Relaxed structures: P63/mmc Ti(10-11) on F-43m AlAs(110)

6 cells of Ti(10-11) on 4 of AlAs(110), with [1-10-1] along [1-1-2]; the film is strained by +1.1% and −3.3% in the plane and +1.4% along its normal. The learned potential PET-MAD placed the film on the substrate, for up to three pairs of terminations. DFT then relaxed up to 6 Å on each side of the interface, with the rest of the substrate held and the rest of the film rigid, and the same atoms of each slab alone.

The interface (Al36As36Ti72), relaxed in r2SCAN+rVV10:
144
Lattice="4.0073 5.6672 0 -12.0219 5.6672 0 0 0 43.2" pbc="T T F"
As -6.015 4.08 6.781
As -2.008 4.08 6.781
As 2 4.08 6.781
As -6.015 9.747 6.781
Al -8.018 5.238 7.46
Al -4.011 5.238 7.46
Al -0.003 5.238 7.46
Al -8.018 10.905 7.46
Al -6.01 2.849 8.903
Al -2.003 2.849 8.903
Al 2.004 2.848 8.903
Al -6.01 8.516 8.903
As -0.001 1.425 9.016
As -8.015 7.093 9.016
As -4.008 7.093 9.016
As -0.001 7.093 9.016
As -6.01 4.222 10.979
As -2.003 4.222 10.979
As 2.005 4.222 10.979
Al -8.013 5.652 11.019
Al -4.006 5.652 11.019
Al 0.001 5.652 11.019
As -6.01 9.889 10.979
Al -8.013 11.32 11.019
As 0 1.417 13.002
Al -6.011 2.834 13.002
Al -2.004 2.834 13.002
Al 2.004 2.834 13.002
As -8.015 7.084 13.002
As -4.007 7.084 13.002
As 0 7.084 13.002
Al -6.011 8.501 13.002
Al 0 0 15.005
As -6.011 4.25 15.005
As -2.004 4.25 15.005
As 2.004 4.25 15.005
Al -8.015 5.667 15.005
Al -4.007 5.667 15.005
Al 0 5.667 15.005
As -6.011 9.918 15.005
As 0 1.417 17.009
Al -6.011 2.834 17.009
Al -2.004 2.834 17.009
Al 2.004 2.834 17.009
As -8.015 7.084 17.009
As -4.007 7.084 17.009
As 0 7.084 17.009
Al -6.011 8.501 17.009
Al 0.057 5.582 18.914
Al -0.019 0.028 19.037
As -6.048 4.21 19.047
As 2.055 4.199 19.034
As -2.017 4.299 18.971
Al -4.053 5.642 18.984
Al -8.029 5.665 19.015
As -6.036 9.939 19.047
As 0.124 7.046 20.801
Al -1.974 8.267 20.917
As -0.038 1.534 20.998
Al -2.03 2.992 21.029
As -4.118 7.047 20.988
As -8.012 7.051 21.032
Al 2.015 2.854 21.105
Al -6.056 8.553 21.084
As -1.978 4.585 23.01
Al -4.417 5.697 23.026
Al 0.213 6.114 23.032
As -5.434 3.275 23.182
As 1.978 4.101 23.244
Al -7.599 5.913 23.173
Al -0.583 1.154 23.329
As -5.966 9.429 23.392
Ti -3.739 8.309 24.313
Ti -2.912 2.729 24.734
Ti -0.463 4.197 25.079
Ti -9.613 8.009 25.094
Ti -5.928 4.788 25.191
Ti 1.835 5.724 25.163
Ti -1.23 7.333 25.239
Ti -8.788 5.145 25.308
Ti -3.156 5.63 25.345
Ti -6.585 7.52 25.275
Ti -7.636 10.265 25.261
Ti -0.117 1.605 25.816
Ti -2.921 8.477 27.145
Ti -4.26 3.683 27.231
Ti 1.127 3.623 27.291
Ti 0.483 6.449 27.335
Ti -4.851 6.47 27.342
Ti -10.205 6.334 27.381
Ti -5.593 9.3 27.376
Ti -1.642 2.905 27.487
Ti -8.186 8.429 27.526
Ti -7.453 5.649 27.582
Ti 3.135 5.53 27.711
Ti -2.166 5.628 27.747
Ti 0.263 1.876 29.46
Ti -5.71 4.653 29.537
Ti -0.35 4.706 29.55
Ti -1.074 7.587 29.47
Ti -6.395 7.501 29.552
Ti -7.062 10.322 29.6
Ti -3.046 3.871 29.868
Ti 2.297 3.871 29.868
Ti -9.057 6.705 29.868
Ti -3.714 6.705 29.868
Ti 1.629 6.705 29.868
Ti -4.381 9.539 29.868
Ti -1.193 2.93 31.774
Ti -7.204 5.764 31.774
Ti -1.861 5.764 31.774
Ti 3.482 5.764 31.774
Ti -7.872 8.598 31.774
Ti -2.529 8.598 31.774
Ti -3.865 2.124 32.113
Ti 1.478 2.124 32.113
Ti -9.876 4.958 32.113
Ti -4.533 4.958 32.113
Ti 0.81 4.958 32.113
Ti -5.201 7.791 32.113
Ti -1.992 1.194 34
Ti -8.003 4.027 34
Ti -2.66 4.027 34
Ti 2.683 4.027 34
Ti -8.671 6.861 34
Ti -3.328 6.861 34
Ti -5.348 3.192 34.422
Ti -0.005 3.192 34.422
Ti -11.359 6.026 34.422
Ti -6.016 6.026 34.422
Ti -0.673 6.026 34.422
Ti -6.684 8.86 34.422
Ti -3.401 2.314 36.113
Ti -9.412 5.148 36.113
Ti -4.069 5.148 36.113
Ti 1.274 5.148 36.113
Ti -10.08 7.981 36.113
Ti -4.737 7.981 36.113
Ti -0.748 1.514 36.483
Ti -6.759 4.348 36.483
Ti -1.416 4.348 36.483
Ti -7.427 7.181 36.483
Ti -2.084 7.181 36.483
Ti -8.095 10.015 36.483

The strained slab of P63/mmc Ti(10-11) alone (Ti72), relaxed in r2SCAN+rVV10:
72
Lattice="4.0073 5.6672 0 -12.0219 5.6672 0 0 0 25.6" pbc="T T F"
Ti -2.808 2.556 7.099
Ti -8.819 5.389 7.097
Ti -3.477 5.389 7.097
Ti 1.867 5.39 7.097
Ti -9.487 8.223 7.099
Ti -4.143 8.223 7.1
Ti -0.169 1.614 7.493
Ti -6.181 4.449 7.496
Ti -0.838 4.449 7.497
Ti -6.849 7.282 7.496
Ti -1.505 7.282 7.494
Ti -7.517 10.116 7.497
Ti -4.218 3.67 9.232
Ti 1.126 3.67 9.232
Ti -10.229 6.505 9.232
Ti -4.886 6.504 9.232
Ti 0.457 6.504 9.232
Ti -5.554 9.337 9.232
Ti -1.557 2.742 9.621
Ti -7.569 5.576 9.62
Ti -2.226 5.576 9.62
Ti 3.117 5.577 9.62
Ti -8.237 8.41 9.621
Ti -2.893 8.41 9.62
Ti 0.278 1.829 11.51
Ti -5.732 4.663 11.509
Ti -0.389 4.663 11.509
Ti -6.4 7.497 11.509
Ti -1.057 7.497 11.51
Ti -7.068 10.33 11.509
Ti -3.062 3.833 11.848
Ti 2.281 3.833 11.848
Ti -9.073 6.667 11.848
Ti -3.73 6.667 11.848
Ti 1.613 6.667 11.848
Ti -4.398 9.501 11.848
Ti -1.209 2.893 13.753
Ti -7.22 5.726 13.753
Ti -1.877 5.726 13.753
Ti 3.466 5.726 13.753
Ti -7.888 8.56 13.753
Ti -2.545 8.56 13.753
Ti -3.882 2.086 14.092
Ti 1.461 2.086 14.092
Ti -9.893 4.92 14.092
Ti -4.55 4.92 14.092
Ti 0.793 4.92 14.092
Ti -5.218 7.753 14.092
Ti -2.009 1.156 15.979
Ti -8.02 3.99 15.979
Ti -2.676 3.99 15.979
Ti 2.667 3.99 15.979
Ti -8.687 6.823 15.979
Ti -3.344 6.823 15.979
Ti -5.364 3.154 16.401
Ti -0.022 3.154 16.401
Ti -11.376 5.988 16.401
Ti -6.032 5.988 16.401
Ti -0.689 5.988 16.401
Ti -6.7 8.822 16.401
Ti -3.418 2.276 18.093
Ti -9.429 5.11 18.093
Ti -4.085 5.11 18.093
Ti 1.258 5.11 18.093
Ti -10.097 7.944 18.093
Ti -4.753 7.944 18.093
Ti -0.765 1.476 18.463
Ti -6.776 4.31 18.463
Ti -1.433 4.31 18.463
Ti -7.444 7.144 18.463
Ti -2.101 7.144 18.463
Ti -8.112 9.977 18.463
